Relaxed structures: Fm-3m K2Te(111) on Fm-3m CaF2(111)

4 cells of K2Te(111) on 9 of CaF2(111), with [1-10] along [10-1]; the film is strained by +0.1% and +0.1% in the plane and +0.0% along its normal. The learned potential PET-MAD placed the film on the substrate, for up to three pairs of terminations. DFT then relaxed up to 6 Å on each side of the interface, with the rest of the substrate held and the rest of the film rigid, and the same atoms of each slab alone.

The interface (54 Ca, 108 F, 32 K and 16 Te atoms), relaxed in r2SCAN+rVV10:
210
Lattice="11.5121 0 0 -5.7561 9.9698 0 0 0 50.4" pbc="T T F"
F 0.004 0.002 7.172
F 3.842 0.002 7.172
F 7.679 0.002 7.172
F -1.914 3.325 7.172
F 1.923 3.325 7.172
F 5.76 3.325 7.172
F -3.833 6.649 7.172
F 0.004 6.649 7.172
F 3.842 6.649 7.172
Ca 1.921 1.106 7.981
Ca 5.758 1.106 7.981
Ca 9.595 1.106 7.981
Ca 0.002 4.429 7.981
Ca 3.839 4.429 7.981
Ca 7.677 4.429 7.981
Ca -1.917 7.752 7.981
Ca 1.921 7.752 7.981
Ca 5.758 7.752 7.981
F 0.004 2.216 8.771
F 3.842 2.216 8.771
F 7.679 2.216 8.771
F -1.914 5.539 8.771
F 1.923 5.539 8.771
F 5.761 5.539 8.771
F -3.833 8.862 8.771
F 0.004 8.862 8.771
F 3.842 8.862 8.771
F 1.919 1.107 10.313
F 5.756 1.107 10.313
F 9.594 1.107 10.313
F 0 4.431 10.313
F 3.838 4.431 10.313
F 7.675 4.431 10.313
F -1.918 7.754 10.313
F 1.919 7.754 10.313
F 5.757 7.754 10.313
Ca -0.004 2.215 11.097
Ca 3.834 2.215 11.097
Ca 7.671 2.215 11.097
Ca -1.922 5.538 11.097
Ca 1.915 5.538 11.097
Ca 5.752 5.538 11.097
Ca -3.841 8.861 11.097
Ca -0.004 8.861 11.097
Ca 3.834 8.861 11.097
F -1.919 3.322 11.886
F 1.919 3.322 11.886
F 5.756 3.322 11.886
F -3.837 6.645 11.886
F 0 6.645 11.886
F 3.837 6.645 11.886
F -5.756 9.968 11.886
F -1.919 9.968 11.886
F 1.919 9.968 11.886
F 0 2.216 13.457
F 3.837 2.216 13.457
F 7.675 2.216 13.457
F -1.919 5.539 13.457
F 1.919 5.539 13.457
F 5.756 5.539 13.457
F -3.837 8.862 13.457
F 0 8.862 13.457
F 3.837 8.862 13.457
Ca 0 0 14.24
Ca 3.837 0 14.24
Ca 7.675 0 14.24
Ca -1.919 3.323 14.24
Ca 1.919 3.323 14.24
Ca 5.756 3.323 14.24
Ca -3.837 6.646 14.24
Ca 0 6.646 14.24
Ca 3.837 6.646 14.24
F 1.919 1.108 15.024
F 5.756 1.108 15.024
F 9.593 1.108 15.024
F 0 4.431 15.024
F 3.837 4.431 15.024
F 7.675 4.431 15.024
F -1.919 7.754 15.024
F 1.919 7.754 15.024
F 5.756 7.754 15.024
F 0 0 16.59
F 3.837 0 16.59
F 7.675 0 16.59
F -1.919 3.323 16.59
F 1.919 3.323 16.59
F 5.756 3.323 16.59
F -3.837 6.646 16.59
F 0 6.646 16.59
F 3.837 6.646 16.59
Ca 1.919 1.108 17.373
Ca 5.756 1.108 17.373
Ca 9.593 1.108 17.373
Ca 0 4.431 17.373
Ca 3.837 4.431 17.373
Ca 7.675 4.431 17.373
Ca -1.919 7.754 17.373
Ca 1.919 7.754 17.373
Ca 5.756 7.754 17.373
F 0 2.216 18.157
F 3.837 2.216 18.157
F 7.675 2.216 18.157
F -1.919 5.539 18.157
F 1.919 5.539 18.157
F 5.756 5.539 18.157
F -3.837 8.862 18.157
F 0 8.862 18.157
F 3.837 8.862 18.157
F 1.903 1.109 19.727
F 5.772 1.108 19.727
F 9.593 1.106 19.731
F -0.005 4.417 19.726
F 3.836 4.43 19.727
F 7.681 4.418 19.727
F -1.919 7.753 19.713
F 1.925 7.768 19.727
F 5.749 7.767 19.727
Ca 3.836 2.214 20.482
Ca -1.919 5.509 20.489
Ca 1.916 5.537 20.482
Ca 5.756 5.538 20.482
Ca -3.861 8.875 20.485
Ca 0.021 8.874 20.482
Ca -0.024 2.204 20.56
Ca 7.698 2.205 20.558
Ca 3.838 8.888 20.553
F -3.815 6.657 21.247
F -0.023 6.656 21.245
F -1.919 9.948 21.242
F 1.893 3.306 21.289
F 5.779 3.306 21.285
F 3.836 6.673 21.28
F 7.691 0.011 21.357
F 11.496 0.013 21.357
F 9.595 3.303 21.354
F 3.835 2.199 22.771
F -1.92 5.486 22.844
F 1.902 5.542 22.768
F 5.77 5.543 22.765
F -3.876 8.885 22.833
F 0.035 8.882 22.826
F -0.021 2.207 22.987
F 7.698 2.21 22.976
F 3.839 8.885 22.963
Ca -3.818 6.66 23.522
Ca -0.02 6.661 23.52
Ca -1.917 9.944 23.515
Ca 1.938 3.331 23.609
Ca 5.737 3.329 23.602
Ca 3.836 6.629 23.593
Ca -5.713 9.94 23.82
Ca 1.874 9.941 23.8
Ca -1.921 3.374 23.853
F 3.84 4.437 24.26
F -1.919 7.755 24.311
F 1.88 7.618 24.445
F 5.791 7.613 24.447
F 2.063 1.132 24.468
F 5.62 1.133 24.454
F 0.106 4.544 24.474
F 7.562 4.541 24.469
F 9.587 1.094 24.616
K 3.796 1.08 26.777
K 0.976 5.984 26.772
K 6.636 5.977 26.772
K 9.551 1.013 27.191
Te -1.952 4.343 27.811
Te -4.83 9.329 27.83
Te 0.91 9.327 27.842
Te 3.801 4.344 27.909
K -1.958 7.666 29.001
K 0.948 2.695 29.057
K 6.652 2.693 29.058
K 3.798 7.638 29.063
K -1.957 4.34 31.39
K 3.799 4.34 31.39
K -4.835 9.324 31.39
K 0.921 9.324 31.39
Te 0.921 2.678 32.564
Te 6.677 2.678 32.564
Te -1.957 7.663 32.564
Te 3.799 7.663 32.564
K 3.799 1.016 33.737
K 9.555 1.016 33.737
K 0.921 6.001 33.737
K 6.677 6.001 33.737
K 0.921 2.678 36.083
K 6.677 2.678 36.083
K -1.957 7.663 36.083
K 3.799 7.663 36.083
Te 3.799 1.016 37.257
Te 9.555 1.016 37.257
Te 0.921 6.001 37.257
Te 6.677 6.001 37.257
K -1.957 4.34 38.43
K 3.799 4.34 38.43
K -4.835 9.324 38.43
K 0.921 9.324 38.43
K 3.807 1.025 40.763
K 9.563 1.025 40.763
K 0.929 6.01 40.763
K 6.685 6.01 40.763
Te -1.957 4.34 41.976
Te 3.799 4.34 41.976
Te -4.835 9.325 41.976
Te 0.921 9.325 41.976
K 0.92 2.681 43.079
K 6.676 2.681 43.079
K -1.958 7.665 43.079
K 3.798 7.665 43.079

The strained slab of Fm-3m K2Te(111) alone (32 K and 16 Te atoms), relaxed in r2SCAN+rVV10:
48
Lattice="11.5121 0 0 -5.7561 9.9698 0 0 0 30.24" pbc="T T F"
K 3.793 1.007 6.97
K 9.55 1.014 6.981
K 0.907 6.002 6.971
K 6.674 6.005 6.969
Te 3.791 4.332 8.049
Te -1.964 4.336 8.057
Te -4.841 9.316 8.054
Te 0.913 9.319 8.056
K 0.916 2.672 9.26
K 6.672 2.674 9.258
K -1.961 7.658 9.274
K 3.793 7.656 9.258
K -1.964 4.336 11.583
K 3.792 4.336 11.583
K -4.842 9.321 11.583
K 0.914 9.321 11.583
Te 0.914 2.674 12.756
Te 6.67 2.674 12.756
Te -1.964 7.659 12.756
Te 3.792 7.659 12.756
K 3.792 1.013 13.929
K 9.548 1.013 13.929
K 0.914 5.997 13.929
K 6.67 5.997 13.929
K 0.914 2.674 16.276
K 6.67 2.674 16.276
K -1.964 7.659 16.276
K 3.792 7.659 16.276
Te 3.792 1.013 17.449
Te 9.548 1.013 17.449
Te 0.914 5.997 17.449
Te 6.67 5.997 17.449
K -1.964 4.336 18.622
K 3.792 4.336 18.622
K -4.842 9.321 18.622
K 0.914 9.321 18.622
K 3.8 1.022 20.955
K 9.557 1.022 20.955
K 0.923 6.006 20.955
K 6.678 6.006 20.955
Te -1.964 4.337 22.168
Te 3.792 4.337 22.168
Te -4.842 9.321 22.168
Te 0.914 9.321 22.168
K 0.913 2.677 23.271
K 6.669 2.677 23.271
K -1.965 7.662 23.271
K 3.791 7.662 23.271
